Relaxed structures from a DFT study of the Al vacancy on Al-terminated Cmmm Al2Ti(001)

They can include metastable forms and reference structures, such as a clean host or a free molecule. Learned potentials proposed many of the starting structures, and made any amorphous part.

A slab (Al54Ti20), relaxed in r2SCAN with the first 30 atoms held:
74
Lattice="9.7843 -6.0374 0 9.7843 6.0374 0 0 0 23" pbc="T T F"
Al 7.828 -3.954 6.5
Al 11.741 -3.954 6.5
Al 5.871 -2.083 6.5
Al 9.784 -2.083 6.5
Al 13.698 -2.083 6.5
Al 0 0 6.5
Al 3.914 0 6.5
Al 7.827 0 6.5
Al 11.741 0 6.5
Al 15.655 0 6.5
Al 5.871 2.083 6.5
Al 9.784 2.083 6.5
Al 13.698 2.083 6.5
Al 7.828 3.954 6.5
Al 11.741 3.954 6.5
Ti 9.784 -4.149 8.496
Ti 3.914 -1.889 8.496
Ti 7.827 -1.889 8.496
Ti 11.741 -1.889 8.496
Ti 15.655 -1.889 8.496
Al 1.957 0 8.496
Al 5.871 0 8.496
Al 9.784 0 8.496
Al 13.698 0 8.496
Al 17.612 0 8.496
Ti 3.914 1.889 8.496
Ti 7.827 1.889 8.496
Ti 11.741 1.889 8.496
Ti 15.655 1.889 8.496
Ti 9.784 4.149 8.496
Al 11.744 -3.951 10.469
Al 7.83 -3.95 10.48
Al 5.872 -2.089 10.482
Al 9.791 -2.074 10.474
Al 13.698 -2.07 10.506
Al 3.914 -0.018 10.481
Al 7.829 -0.007 10.483
Al 11.755 0.002 10.503
Al 15.641 0.002 10.503
Al 5.868 2.087 10.469
Al 9.782 2.087 10.48
Al 13.698 2.07 10.485
Al 11.74 3.948 10.482
Al 7.82 3.963 10.474
Al 9.783 6.03 10.483
Ti 9.809 -4.128 12.438
Ti 3.914 1.875 12.422
Ti 7.803 1.909 12.438
Ti 3.914 -1.914 12.48
Ti 7.859 -1.9 12.48
Ti 11.75 -1.904 12.491
Ti 15.647 -1.904 12.491
Al 1.949 -0.021 12.462
Al 5.878 -0.021 12.462
Al 9.784 0.016 12.484
Al 17.612 0.016 12.484
Ti 11.736 1.914 12.473
Ti 15.661 1.914 12.473
Ti 9.753 4.137 12.48
Al 13.698 -0.029 12.595
Al 11.784 -4.043 14.325
Al 5.827 1.994 14.325
Al 7.866 -4.038 14.378
Al 5.88 -1.986 14.376
Al 9.843 -1.972 14.39
Al 9.746 1.999 14.379
Al 7.769 4.066 14.39
Al 11.732 4.051 14.376
Al 9.811 -6.015 14.509
Al 3.914 0.005 14.518
Al 7.8 0.022 14.509
Al 13.698 1.947 14.469
Al 11.693 0.067 14.557
Al 15.703 0.067 14.557

A slab (Al54Ti20), relaxed in r2SCAN with the first 30 atoms held:
74
Lattice="9.7843 -6.0374 0 9.7843 6.0374 0 0 0 23" pbc="T T F"
Al 7.828 -3.954 6.5
Al 11.741 -3.954 6.5
Al 5.871 -2.083 6.5
Al 9.784 -2.083 6.5
Al 13.698 -2.083 6.5
Al 0 0 6.5
Al 3.914 0 6.5
Al 7.827 0 6.5
Al 11.741 0 6.5
Al 15.655 0 6.5
Al 5.871 2.083 6.5
Al 9.784 2.083 6.5
Al 13.698 2.083 6.5
Al 7.828 3.954 6.5
Al 11.741 3.954 6.5
Ti 9.784 -4.149 8.496
Ti 3.914 -1.889 8.496
Ti 7.827 -1.889 8.496
Ti 11.741 -1.889 8.496
Ti 15.655 -1.889 8.496
Al 1.957 0 8.496
Al 5.871 0 8.496
Al 9.784 0 8.496
Al 13.698 0 8.496
Al 17.612 0 8.496
Ti 3.914 1.889 8.496
Ti 7.827 1.889 8.496
Ti 11.741 1.889 8.496
Ti 15.655 1.889 8.496
Ti 9.784 4.149 8.496
Al 7.832 -3.955 10.484
Al 11.737 -3.955 10.484
Al 5.868 -2.085 10.474
Al 9.784 -2.077 10.47
Al 13.7 -2.085 10.474
Al 0 0 10.521
Al 3.897 0 10.495
Al 7.823 0 10.48
Al 11.746 0 10.48
Al 15.671 0 10.495
Al 5.869 2.085 10.474
Al 9.784 2.077 10.47
Al 13.7 2.085 10.473
Al 7.832 3.955 10.484
Al 11.737 3.955 10.484
Ti 9.784 -4.108 12.491
Ti 3.913 -1.904 12.458
Ti 7.835 -1.886 12.453
Ti 11.734 -1.885 12.453
Ti 15.656 -1.903 12.459
Al 5.86 0 12.495
Al 9.784 0 12.488
Al 13.709 0.001 12.495
Ti 3.913 1.904 12.458
Ti 7.835 1.886 12.453
Ti 11.734 1.886 12.453
Ti 15.655 1.904 12.458
Ti 9.784 4.109 12.491
Al 1.933 0 12.559
Al 17.636 0.001 12.559
Al 7.819 -4.04 14.397
Al 11.75 -4.04 14.397
Al 9.784 -2.068 14.387
Al 5.872 -1.983 14.361
Al 13.697 -1.983 14.36
Al 5.872 1.983 14.36
Al 13.697 1.984 14.36
Al 9.784 2.069 14.386
Al 7.819 4.041 14.397
Al 11.75 4.041 14.397
Al 7.853 0 14.531
Al 11.716 0 14.531
Al 3.877 0 14.578
Al 15.691 0.001 14.577
